Relaxed structures: amorphous SiO2/HfO2 with an oxide layer of 75% Ti and 25% Nd

Each slab has the added oxide between SiO2 below and HfO2 above. Learned potentials melted, quenched and relaxed it. DFT then relaxed only its middle, for up to 12 steps.

A slab (Hf24Nd2O111Si24Ti6), relaxed in r2SCAN:
167
Lattice="10.5 0 0 0 10.5 0 0 0 29" pbc="T T F"
O 2.17 0.05 5.191
O 4.675 0.869 5.217
O 9.89 1.242 5.151
O 7.197 1.579 5.394
O 4.207 8.718 5.553
O 5.341 3.475 5.672
Si 0.76 0.581 5.844
Si 3.661 10.243 5.821
Si 5.706 1.906 5.936
O 4.379 6.017 5.931
O 2.787 3.875 6.033
Si 8.631 1.666 6.144
Si 4.265 4.461 6.386
Si 4.683 7.5 6.543
O 0.191 9.733 6.551
O 8.65 3.185 6.733
O 0.354 4.46 6.702
O 1.183 1.843 6.769
O 6.298 7.531 6.805
Si 1.56 3.396 6.981
O 8.454 5.859 7.108
Si 9.352 4.511 7.337
O 8.646 0.603 7.386
O 3.704 10.429 7.447
O 5.608 1.663 7.553
Si 7.62 7.162 7.692
O 8.622 8.437 7.689
Si 9.533 9.768 7.693
O 3.813 7.754 7.899
O 4.452 4.374 8.01
Si 4.726 0.668 8.477
O 2.054 3.38 8.526
O 9.582 4.357 8.933
Si 3.28 4.305 9.145
O 5.599 9.871 9.067
O 2.656 5.794 9.216
O 6.929 7.417 9.223
O 9.951 9.94 9.233
Si 3.242 7.285 9.295
O 3.912 1.443 9.618
O 1.905 8.112 9.682
Si 5.85 8.472 9.914
O 1.64 0.188 10.225
O 10.245 6.522 10.153
O 4.5 7.582 10.254
Si 9.922 4.928 10.402
O 3.926 4.051 10.585
Si 0.172 10.213 10.622
Si 2.945 0.918 10.828
Si 0.929 7.435 10.768
O 0.654 4.421 11.347
O 8.659 4.587 11.312
O 0.131 8.731 11.445
O 6.12 9.023 11.441
O 9.908 0.726 11.621
O 3.821 10.302 11.585
O 6.231 4.748 11.654
O 2.406 2.014 11.82
O 1.848 6.639 11.838
Si 4.714 4.328 11.987
O 7.92 6.924 12.218
Si 7.61 5.325 12.277
Si 4.939 9.547 12.426
Si 1.078 5.384 12.631
O 4.171 5.707 12.697
O 4.478 3.108 12.985
Si 9.921 0.869 13.245
Hf 9.264 7.947 13.242
O 4.08 8.383 13.222
O 10.395 6.276 13.278
O 7.827 9.389 13.454
Hf 2.648 2.472 13.719
O 1.895 4.483 13.697
Si 4.349 6.865 13.747
O 5.444 10.467 13.678
O 8.493 1.375 13.842
O 0.608 1.757 13.913
O 7.665 4.945 13.869
O 10.346 9.89 13.886
Ti 7.175 0.188 14.364
O 5.824 7.041 14.411
O 2.85 0.597 14.77
O 3.356 6.754 15.037
O 8.648 7.371 15.085
Ti 7.105 6.051 15.223
O 3.451 3.401 15.406
Hf 0.989 0.254 15.531
Ti 2.737 5.123 15.822
Nd 4.075 9.265 15.774
O 7.15 9.653 16.012
O 6.23 1.517 16.151
O 6.086 4.861 16.189
O 1.116 5.406 16.412
O 9.949 9.421 16.517
O 1.995 9.294 16.607
O 0.946 1.79 16.695
Hf 5.012 3.087 16.663
Ti 8.484 8.35 16.685
O 7.123 6.922 16.992
O 3.771 4.939 17.355
Ti 6.595 0.242 17.513
O 4.907 10.269 17.799
O 3.84 2.167 17.927
Ti 5.676 5.886 17.948
O 4.605 7.392 17.904
O 9.662 7.305 17.951
O 9.715 3.837 18.089
Hf 0.756 8.882 18.224
Hf 0.406 5.48 18.295
O 5.716 3.916 18.483
O 7.806 9.234 18.503
O 0.025 0.295 18.59
Hf 0.653 2.321 18.581
O 7.448 1.351 18.735
O 1.657 7.069 18.835
O 1.713 4.154 18.974
O 2.37 9.428 19.279
O 7.009 6.007 19.361
Hf 3.705 0.488 19.522
Hf 3.675 3.664 19.454
Nd 7.902 3.717 19.52
Hf 3.509 7.584 19.6
Hf 8.886 0.237 19.666
Hf 8.481 7.307 19.674
O 2.2 1.827 19.76
O 4.318 5.648 19.993
O 9.691 2.093 20.124
O 9.7 5.736 20.058
O 9.834 8.917 20.128
O 4.812 2.082 20.233
O 4.685 9.144 20.2
O 3.395 0.348 21.767
O 8.645 0.345 21.761
O 3.404 3.841 21.766
O 8.655 3.834 21.762
O 3.397 7.35 21.77
O 8.649 7.344 21.763
O 0.673 0.345 21.961
O 5.923 0.343 21.963
O 0.682 3.842 21.955
O 5.932 3.843 21.954
O 0.675 7.344 21.962
O 5.924 7.345 21.964
Hf 4.811 2.095 22.25
Hf 10.061 2.094 22.247
Hf 10.066 5.59 22.246
Hf 10.06 9.095 22.248
Hf 4.815 5.592 22.251
Hf 4.808 9.096 22.256
Hf 7.396 0.343 23.348
Hf 2.148 3.842 23.349
Hf 7.399 3.839 23.346
Hf 7.399 7.342 23.348
Hf 2.144 0.345 23.352
Hf 2.146 7.344 23.352
O 3.439 2.095 23.724
O 8.689 2.089 23.721
O 3.442 5.593 23.72
O 8.693 5.589 23.714
O 3.437 9.1 23.728
O 8.689 9.094 23.718
O 0.996 2.098 23.776
O 6.249 2.096 23.776
O 1.002 5.592 23.775
O 6.254 5.59 23.776
O 0.997 9.095 23.775
O 6.249 9.093 23.778

A slab (Hf24Nd2O111Si24Ti6), relaxed in r2SCAN:
167
Lattice="10.5 0 0 0 10.5 0 0 0 29" pbc="T T F"
O 2.688 8.373 5.162
O 5.634 8.903 5.202
O 8.114 7.74 5.26
O 8.917 5.226 5.495
O 0.233 7.231 5.484
O 9.83 2.774 5.707
O 2.514 5.866 5.832
O 7.098 3.295 5.911
Si 9.237 6.753 5.922
Si 4.132 8.754 5.864
O 1.936 1.716 5.983
Si 1.753 7.309 6.01
Si 7.04 8.724 6.006
O 4.581 2.198 6.172
Si 8.638 3.799 6.208
O 4.945 4.82 6.153
O 7.721 10.191 6.225
Si 0.407 1.832 6.534
O 3.812 10.216 6.472
O 10.269 0.332 6.579
Si 5.612 3.394 6.576
Si 3.354 1.25 6.684
Si 3.883 5.871 6.727
O 4.424 7.41 6.752
Si 8.854 0.055 7.338
O 9.16 6.843 7.545
O 6.888 8.104 7.528
O 1.863 7.658 7.629
O 8.757 3.938 7.835
O 0.353 2.418 8.072
O 8.46 1.379 8.188
O 5.71 3.415 8.18
O 3.043 1.366 8.252
O 3.432 5.638 8.282
Si 8.254 7.881 8.4
O 9.001 9.326 8.382
Si 9.342 2.672 8.666
Si 2.546 6.866 8.907
O 3.351 8.111 9.533
Si 3.445 1.272 9.822
Si 5.463 3.602 9.759
O 8.045 7.193 9.798
O 1.548 6.449 10.069
O 4.238 2.644 10.181
O 4.302 10.416 10.166
O 9.513 2.682 10.267
O 5.278 5.131 10.293
O 6.741 2.95 10.507
Si 4.2 8.861 10.641
O 5.526 7.886 10.724
O 2.189 1.352 10.851
O 1.504 3.919 10.996
Si 5.578 6.346 11.328
Si 8.324 7.01 11.37
Ti 0.892 5.559 11.514
O 6.896 0.489 11.603
O 9.471 0.331 11.691
Si 9.591 1.956 11.72
O 9.641 6.173 11.681
Si 6.867 2.115 11.874
Si 1.891 2.605 11.867
O 7.06 6.169 11.946
O 8.31 8.519 11.963
O 3.589 8.799 12.172
Si 8.13 10.087 12.248
O 8.306 2.497 12.542
O 0.401 2.304 12.584
O 4.485 6.353 12.551
O 5.798 2.61 12.972
O 2.768 2.834 13.164
O 1.481 5.669 13.154
Si 4.22 7.786 13.287
O 5.679 8.356 13.762
O 7.869 10.202 13.85
Nd 1.396 3.966 14.645
Ti 5.689 2.293 14.739
O 3.345 7.692 14.655
O 9.625 4.614 14.818
Ti 6.5 9.522 14.838
O 5.444 0.575 14.902
O 10.192 9.241 15.457
O 4.253 3.137 15.571
O 10.085 2.15 15.778
O 7.122 2.603 15.904
Nd 9.676 7.006 15.934
Hf 0.514 0.317 16.041
Ti 8.797 3.57 15.971
O 7.525 8.663 16.087
O 1.191 5.652 16.356
Ti 3.505 8.311 16.364
O 2.23 1.741 16.572
O 8.027 5.337 16.586
O 5.073 9.101 16.613
O 2.079 9.398 16.719
Si 3.71 2.402 16.883
O 4.791 1.418 17.634
O 3.154 7.237 17.906
O 0.133 0.384 17.99
O 8.527 3.37 18.025
O 3.215 3.534 18.001
Hf 6.857 8.833 17.966
O 5.811 7.074 18.132
O 8.384 7.387 18.128
O 7.667 0.28 18.157
O 5.857 3.945 18.172
O 0.542 7.494 18.154
Hf 6.853 2.166 18.276
O 0.657 3.781 18.317
Hf 7.07 5.554 18.316
Hf 1.575 5.662 18.276
Hf 1.54 2.01 18.673
Ti 1.613 9.073 18.698
O 2.586 0.208 18.803
O 5.286 9.221 19.443
Hf 9.235 0.305 19.625
Hf 4.362 7.231 19.635
Hf 4.336 0.464 19.685
Hf 9.617 3.787 19.697
Hf 4.425 3.891 19.718
Hf 9.601 7.414 19.704
O 0.146 5.642 19.803
O 5.525 2.067 19.929
O 2.938 5.51 19.938
O 0.157 9.215 19.902
O 0.077 1.941 20.026
O 8.175 5.438 20.029
O 8.073 2.045 20.084
O 5.46 5.576 20.082
O 2.743 8.633 20.101
O 8.103 9.039 20.081
O 2.919 2.215 20.173
O 3.998 0.278 21.771
O 9.247 0.279 21.77
O 3.993 3.787 21.769
O 9.244 3.779 21.771
O 3.999 7.279 21.769
O 9.248 7.282 21.768
O 1.471 0.281 21.966
O 6.721 0.28 21.962
O 1.468 3.78 21.966
O 6.718 3.781 21.965
O 1.474 7.283 21.96
O 6.723 7.282 21.968
Hf 2.584 2.031 22.255
Hf 7.835 2.031 22.255
Hf 2.587 5.532 22.253
Hf 7.835 5.531 22.254
Hf 2.59 9.032 22.254
Hf 7.839 9.031 22.256
Hf 0.005 7.281 23.35
Hf 0.002 0.278 23.354
Hf 5.255 0.279 23.353
Hf 5.247 3.781 23.352
Hf 10.498 3.779 23.355
Hf 5.252 7.281 23.354
O 3.958 2.037 23.723
O 9.207 2.032 23.727
O 3.955 5.534 23.729
O 9.208 5.534 23.725
O 3.963 9.03 23.728
O 9.214 9.032 23.728
O 1.148 2.03 23.782
O 6.398 2.029 23.778
O 1.148 5.531 23.776
O 6.397 5.53 23.779
O 1.154 9.029 23.777
O 6.404 9.032 23.78

A slab (Hf24Nd2O111Si24Ti6), relaxed in r2SCAN:
167
Lattice="10.5 0 0 0 10.5 0 0 0 29" pbc="T T F"
O 8.064 9.692 5.231
O 6.904 7.275 5.472
O 8.141 2.042 5.672
O 1.685 6.778 5.742
O 9.667 7.594 5.746
O 1.143 9.414 5.735
O 4.306 6.373 5.868
Si 8.178 8.204 5.936
O 1.596 1.596 6.049
O 2.412 4.269 6.109
Si 8.206 0.493 6.225
Si 0.683 7.931 6.269
O 10.346 3.455 6.424
Si 2.838 5.842 6.395
Si 5.647 7.048 6.524
Si 0.858 0.258 6.617
O 9.749 0.4 6.739
Si 1.409 3.101 6.682
Si 8.802 3.103 6.748
O 8.108 4.556 6.923
O 6.993 0.261 7.32
O 5.395 8.51 7.253
O 7.948 8.412 7.556
O 6.148 6.028 7.672
O 0.767 7.976 7.9
O 2.857 6.079 7.989
Si 6.639 9.309 7.989
O 8.52 2.298 8.145
O 1.36 10.481 8.14
Si 7.375 5.182 8.241
O 1.627 2.932 8.269
Si 0.899 9.18 8.991
O 6.852 3.969 9.174
O 8.143 6.063 9.421
Si 7.774 2.689 9.546
Si 3.033 5.82 9.547
O 6.464 9.502 9.515
Si 2.193 2.86 9.818
O 9.952 9.109 9.846
O 2.893 4.305 10.018
O 4.501 6.319 9.968
O 6.888 1.508 10.135
O 1.946 6.737 10.3
O 3.282 1.801 10.374
O 1.694 9.388 10.441
O 8.841 3.184 10.643
Si 6.484 0.052 10.719
O 0.897 2.666 10.756
Si 7.717 6.438 10.934
O 0.067 5.139 10.964
O 6.53 7.557 10.988
O 4.967 0.005 11.221
Si 5.244 6.626 11.333
Si 0.272 9.221 11.28
Si 10.223 3.588 11.366
Si 0.995 6.332 11.537
Si 3.925 1.134 11.749
O 7.618 10.063 11.747
O 6.252 5.29 11.766
O 8.705 6.451 12.126
O 0.379 7.775 12.09
O 10.145 10.324 12.287
O 4.275 7.058 12.534
O 4.912 2.136 12.616
O 2.84 0.517 12.755
O 1.811 5.707 12.788
Si 8.61 0.093 12.916
O 10.105 3.417 12.954
O 8.137 1.561 13.39
Si 6.138 4.934 13.434
O 4.539 4.673 13.592
Ti 3.299 6.042 13.753
O 6.059 0.033 14.023
O 6.967 3.662 13.963
Ti 5.949 1.795 14.11
O 6.704 6.315 14.133
O 8.582 9.604 14.215
Nd 9.097 7.116 14.302
Ti 8.964 3.284 14.383
O 2.799 7.611 14.671
Nd 2.521 0.437 14.911
O 9.202 4.939 15.03
O 1.783 2.494 15.268
O 4.363 1.723 15.35
O 1.981 5.243 15.485
O 9.572 2.14 15.673
Ti 6.042 7.144 15.731
Hf 7.104 10.033 15.651
O 5.246 8.751 15.81
O 4.753 5.817 15.886
O 0.308 8.142 15.864
O 6.724 1.57 16.001
O 7.709 8.025 15.99
Ti 1.81 7.042 16.093
Si 1.982 3.748 16.174
Hf 4.98 1.711 17.233
O 3.328 3.661 17.162
O 3.468 10.446 17.331
O 8.663 10.388 17.272
O 0.871 3.632 17.441
O 3.188 7.326 17.409
O 0.713 0.068 17.504
Hf 9.873 1.751 17.556
O 6.016 10.361 17.62
O 5.889 3.55 17.653
O 0.848 6.476 17.678
O 5.938 6.998 17.722
Hf 9.887 8.746 17.7
O 8.862 3.689 17.766
Hf 4.725 5.192 17.809
O 8.939 6.795 17.789
Hf 4.628 8.827 17.944
Ti 9.826 5.209 18.257
Hf 2.124 0.129 18.989
O 3.31 1.823 19.004
Hf 7.362 0.02 19.138
O 8.53 1.674 19.128
Hf 2.129 3.45 19.13
Hf 7.328 3.45 19.141
O 3.223 5.275 19.207
Hf 2.066 7.023 19.171
Hf 7.406 6.984 19.188
O 8.458 8.775 19.247
O 0.64 8.655 19.372
O 3.188 8.844 19.393
O 6.051 1.718 19.541
O 0.756 1.827 19.473
O 5.982 5.246 19.549
O 0.658 5.121 19.648
O 8.499 5.234 19.611
O 5.926 8.735 19.595
O 1.85 3.49 21.224
O 7.105 3.487 21.233
O 1.854 6.986 21.224
O 7.105 6.98 21.229
O 1.85 10.483 21.224
O 7.099 10.489 21.231
O 4.575 3.486 21.418
O 9.826 3.49 21.428
O 4.578 6.986 21.426
O 9.826 6.99 21.421
O 4.574 10.489 21.426
O 9.82 10.486 21.416
Hf 0.435 1.736 21.704
Hf 5.69 1.738 21.715
Hf 0.441 5.24 21.709
Hf 5.692 5.235 21.712
Hf 0.439 8.74 21.706
Hf 5.688 8.738 21.712
Hf 3.102 3.486 22.808
Hf 8.354 3.487 22.819
Hf 3.102 6.985 22.812
Hf 8.355 6.987 22.814
Hf 3.099 10.486 22.811
Hf 8.353 10.486 22.813
O 1.803 1.736 23.177
O 4.244 1.741 23.236
O 7.056 1.74 23.192
O 9.498 1.732 23.232
O 1.804 5.242 23.187
O 4.246 5.232 23.231
O 7.056 5.236 23.19
O 9.5 5.242 23.237
O 1.807 8.738 23.181
O 4.248 8.736 23.237
O 7.059 8.736 23.183
O 9.501 8.739 23.234

A slab (Hf24Nd2O111Si24Ti6), relaxed in r2SCAN:
167
Lattice="10.5 0 0 0 10.5 0 0 0 29" pbc="T T F"
O 3.106 8.949 5.129
O 0.48 10.253 5.158
O 5.95 8.423 5.28
O 4.925 0.256 5.61
O 8.492 9.428 5.717
Si 4.584 9.181 5.807
O 8.967 1.576 5.858
Si 1.683 9.349 5.852
Si 9.61 0.079 6.037
O 7.892 6.78 5.955
Si 7.364 8.308 6.124
O 0.907 7.991 6.245
O 6.48 2.259 6.373
O 8.209 4.13 6.549
O 10.202 5.732 6.668
Si 5.309 1.259 6.814
Si 8.014 2.541 6.78
Si 8.597 5.654 6.899
O 3.987 2.076 7.182
O 2.145 10.183 7.164
Si 0.682 6.831 7.324
O 4.511 8.769 7.401
O 10.131 0.107 7.594
O 2.105 6.207 7.696
O 7.072 8.589 7.708
O 5.833 0.377 8.076
O 1.533 2.036 8.142
Si 1.116 0.447 8.157
Si 5.747 9.278 8.346
O 8.243 2.182 8.352
Si 3.064 2.583 8.38
O 3.358 4.165 8.448
O 8.265 6.064 8.449
O 0.012 7.313 8.729
Si 2.675 5.5 9.015
Si 9.249 6.686 9.559
O 1.216 10.332 9.609
O 3.503 1.917 9.823
O 3.507 6.542 9.942
Si 8.007 2.071 9.958
O 1.453 4.946 9.977
O 5.903 9.14 9.96
O 7.912 0.463 10.222
O 8.906 8.003 10.388
O 9.28 5.504 10.634
O 6.715 2.728 10.726
O 9.252 2.855 10.689
Si 6.817 10.04 11.015
O 1.884 8.34 11.149
Si 1.336 9.869 11.127
Si 3.102 1.865 11.385
Si 2.948 7.143 11.361
Si 9.204 4.218 11.609
Si 1.513 4.598 11.567
O 2.322 0.484 11.808
O 2.183 3.151 11.771
Si 9.211 8.658 11.822
O 10.358 9.829 11.796
O 5.858 0.446 11.917
O 7.711 9.194 12.098
O 2.342 5.862 12.194
O 4.129 7.792 12.218
O 0.144 4.392 12.38
O 4.273 2.172 12.453
Ti 6.269 2.185 12.473
O 8.078 4.216 12.735
O 9.814 7.576 12.904
O 7.85 1.458 13.373
Si 4.358 8.042 13.784
O 5.693 8.929 13.927
O 5.918 3.097 14.099
O 4.695 6.603 14.471
O 8.706 9.445 14.462
Si 8.34 0.532 14.569
O 3.194 8.882 14.572
Nd 3.686 2.655 14.662
Ti 9.82 7.567 14.703
O 7.919 7.139 14.791
Nd 8.123 3.897 14.953
O 1.373 7.082 14.98
Ti 7.028 8.622 15.042
O 9.507 1.33 15.311
O 9.848 5.841 15.424
O 7.018 0.177 15.577
O 1.797 1.212 15.658
Ti 2.156 8.38 15.995
O 0.195 9.083 16.037
O 4.652 1.44 16.17
O 3.353 4.532 16.297
Hf 1.151 5.522 16.345
Hf 5.03 6.19 16.336
Ti 0.396 0.603 16.392
O 0.283 3.75 16.538
O 6.617 4.92 16.476
Si 6.123 1.086 16.626
O 6.243 8.04 16.735
O 3.368 7.334 16.842
O 7.08 2.368 16.901
O 0.881 7.105 17.7
O 5.959 0.072 17.939
O 10.076 1.485 17.933
O 1.377 9.993 18.009
O 8.615 9.903 18.18
Hf 6.75 3.844 18.316
Hf 3.417 3.857 18.318
O 1.642 4.898 18.319
O 5.002 5.301 18.284
Ti 7.04 8.791 18.323
O 8.744 4.404 18.407
O 8.468 7.442 18.363
Hf 10.274 8.678 18.427
Hf 0.111 3.385 18.539
O 2.096 2.396 18.668
O 4.97 2.686 18.814
O 6.17 7.837 19.531
O 7.265 2.191 19.619
Hf 1.598 0.728 19.655
Hf 8.822 0.911 19.68
Hf 8.78 5.976 19.743
Hf 5.447 0.931 19.753
Hf 1.596 6.337 19.773
Hf 4.872 6.447 19.931
O 3.214 7.46 19.864
O 10.404 7.397 20.044
O 3.528 0.167 20.092
O 6.903 5.098 20.136
O 10.426 2.109 20.208
O 3.378 4.813 20.206
O 10.478 4.851 20.215
O 10.429 9.988 20.161
O 7.016 10.154 20.23
O 1.694 0.77 21.863
O 5.196 0.77 21.867
O 8.696 0.771 21.867
O 1.697 6.022 21.872
O 5.196 6.018 21.87
O 8.699 6.022 21.869
O 1.699 3.495 22.062
O 5.198 3.491 22.064
O 8.699 3.495 22.067
O 1.699 8.743 22.065
O 5.199 8.741 22.061
O 8.697 8.743 22.063
Hf 3.449 9.856 22.347
Hf 10.447 9.858 22.348
Hf 3.449 4.608 22.352
Hf 6.949 4.607 22.352
Hf 10.448 4.61 22.354
Hf 6.949 9.858 22.35
Hf 1.698 2.02 23.449
Hf 5.197 2.019 23.453
Hf 8.698 2.019 23.453
Hf 1.697 7.272 23.457
Hf 5.198 7.27 23.453
Hf 8.697 7.271 23.454
O 3.447 0.724 23.818
O 6.949 0.724 23.824
O 10.447 0.725 23.82
O 3.449 5.975 23.826
O 6.948 5.975 23.823
O 10.447 5.976 23.828
O 3.448 3.166 23.877
O 6.947 3.165 23.879
O 10.451 3.165 23.877
O 3.449 8.417 23.878
O 6.946 8.416 23.878
O 10.447 8.418 23.877

A slab (Hf24Nd2O111Si24Ti6), relaxed in r2SCAN:
167
Lattice="10.5 0 0 0 10.5 0 0 0 29" pbc="T T F"
O 5.563 3.87 5.251
O 8.309 4.967 5.265
O 2.836 3.386 5.485
O 0.028 6.51 5.524
O 0.514 9.245 5.64
O 0.252 3.848 5.748
O 1.137 1.319 5.942
Si 7.028 4.199 5.952
Si 9.777 5.136 5.987
O 6.629 0.207 6.145
Si 4.324 3.213 6.127
O 9.182 0.542 6.164
O 7.637 2.713 6.161
Si 1.472 2.885 6.221
O 4.456 1.588 6.255
O 4.326 9.26 6.304
Si 0.607 7.782 6.354
Si 0.201 0.11 6.475
Si 5.103 0.162 6.697
Si 7.81 1.194 6.66
O 2.194 7.564 6.673
O 6.644 5.121 7.248
Si 3.623 8.075 7.243
O 4.365 4.037 7.549
O 4.559 6.758 7.457
O 9.522 5.233 7.574
O 10.154 7.907 7.678
O 1.792 2.909 7.813
Si 5.218 5.362 8.016
O 0.399 10.289 8.097
O 5.194 0.178 8.305
O 7.838 1.337 8.262
O 3.38 8.829 8.669
Si 10.381 8.952 8.91
Si 9.28 4.655 9.059
Si 1.437 3.7 9.191
O 10.352 3.476 9.275
O 7.918 3.819 9.367
O 1.646 5.328 9.399
Si 4.196 10.02 9.395
Si 7.848 2.195 9.614
O 5.235 5.333 9.649
O 0.837 7.97 9.834
O 3.189 0.606 10
O 9.649 5.884 10.045
O 9.327 9.6 9.955
Si 0.702 6.398 10.277
O 6.514 1.826 10.405
O 2.098 2.908 10.42
O 9.047 1.699 10.583
O 5.061 9.391 10.571
Si 9.724 0.31 10.989
O 0.81 0.57 11.049
Si 2.208 1.395 10.979
Si 5.101 4.978 11.239
O 5.042 3.402 11.642
Si 6.106 2.194 11.939
O 3.702 5.513 11.928
O 1.054 6.299 11.854
O 6.246 5.701 12.134
Si 5.417 9.721 12.096
O 6.862 9.005 12.234
O 9.316 7.752 12.346
O 9.124 10.394 12.449
O 5.449 0.796 12.467
O 2.784 1.538 12.476
Si 8.363 8.967 12.807
O 7.245 2.659 12.951
O 4.215 9.094 13.008
Ti 0.316 7.228 13.268
Si 3.37 5.157 13.468
O 2.385 3.903 13.668
O 1.117 8.709 13.739
Si 2.294 2.289 13.825
Ti 6.413 5.886 13.956
O 0.756 1.873 14.066
O 8.166 5.534 14.097
O 2.72 6.5 14.194
Nd 9.06 2.533 14.273
O 4.731 4.891 14.386
O 5.572 7.495 14.45
O 8.229 8.772 14.379
Ti 3.906 8.12 14.496
O 0.086 6.29 14.955
O 3.12 1.657 15.08
Nd 1.065 10.316 15.363
O 6.316 0.406 15.543
O 9.332 0.597 15.536
O 3.46 9.539 15.645
O 9.474 3.891 16.041
O 6.56 5.616 15.995
Hf 8.723 5.865 16.008
Hf 7.934 9.847 15.984
Hf 4.553 0.738 16.219
Hf 1.701 6.249 16.222
Ti 4.699 5.446 16.462
O 3.815 7.074 16.543
O 2.978 4.588 16.574
O 1.394 8.148 16.633
O 8.806 7.948 16.763
O 4.725 2.111 17.735
O 0.585 5.418 17.68
O 4.602 9.981 17.845
O 1.541 10.458 17.754
O 8.374 5.148 17.887
Hf 2.859 8.849 17.919
O 1.352 2.769 17.987
O 4.971 4.593 18.044
O 8.118 10.322 17.963
O 7.932 2.619 18.126
Hf 9.874 3.579 18.086
Ti 3.05 3.423 18.375
Ti 6.343 3.405 18.657
Hf 8.998 8.598 18.686
O 2.457 7.287 19.012
O 7.425 7.641 19.21
O 9.953 1.936 19.411
Hf 1.262 0.969 19.467
Hf 4.727 0.603 19.569
Hf 8.083 1.002 19.598
O 3.065 1.966 19.646
Hf 1.158 6.002 19.601
O 9.985 7.146 19.625
Hf 8.199 5.934 19.682
O 2.654 4.533 19.755
O 6.229 2.067 19.872
O 2.945 9.905 19.91
O 6.693 4.583 20.012
O 9.941 4.583 19.967
O 9.868 9.976 19.971
O 6.465 10.115 20.06
O 1.19 0.589 21.671
O 4.694 0.587 21.67
O 8.193 0.591 21.671
O 1.198 5.839 21.684
O 4.697 5.838 21.684
O 8.2 5.844 21.69
O 1.194 3.313 21.875
O 4.697 3.312 21.872
O 8.196 3.316 21.879
O 1.198 8.56 21.868
O 4.696 8.557 21.868
O 8.197 8.562 21.876
Hf 2.946 4.428 22.164
Hf 6.446 4.43 22.169
Hf 9.947 4.43 22.172
Hf 2.947 9.676 22.15
Hf 6.445 9.675 22.154
Hf 9.948 9.678 22.152
Hf 1.193 1.837 23.259
Hf 4.694 1.837 23.257
Hf 8.193 1.838 23.26
Hf 1.2 7.093 23.266
Hf 4.697 7.091 23.267
Hf 8.199 7.095 23.272
O 2.944 0.544 23.622
O 6.443 0.543 23.627
O 9.941 0.543 23.627
O 2.949 5.796 23.639
O 6.447 5.796 23.644
O 9.954 5.797 23.647
O 2.944 2.985 23.688
O 6.443 2.985 23.692
O 9.944 2.984 23.693
O 2.948 8.241 23.687
O 6.445 8.239 23.688
O 9.951 8.241 23.686
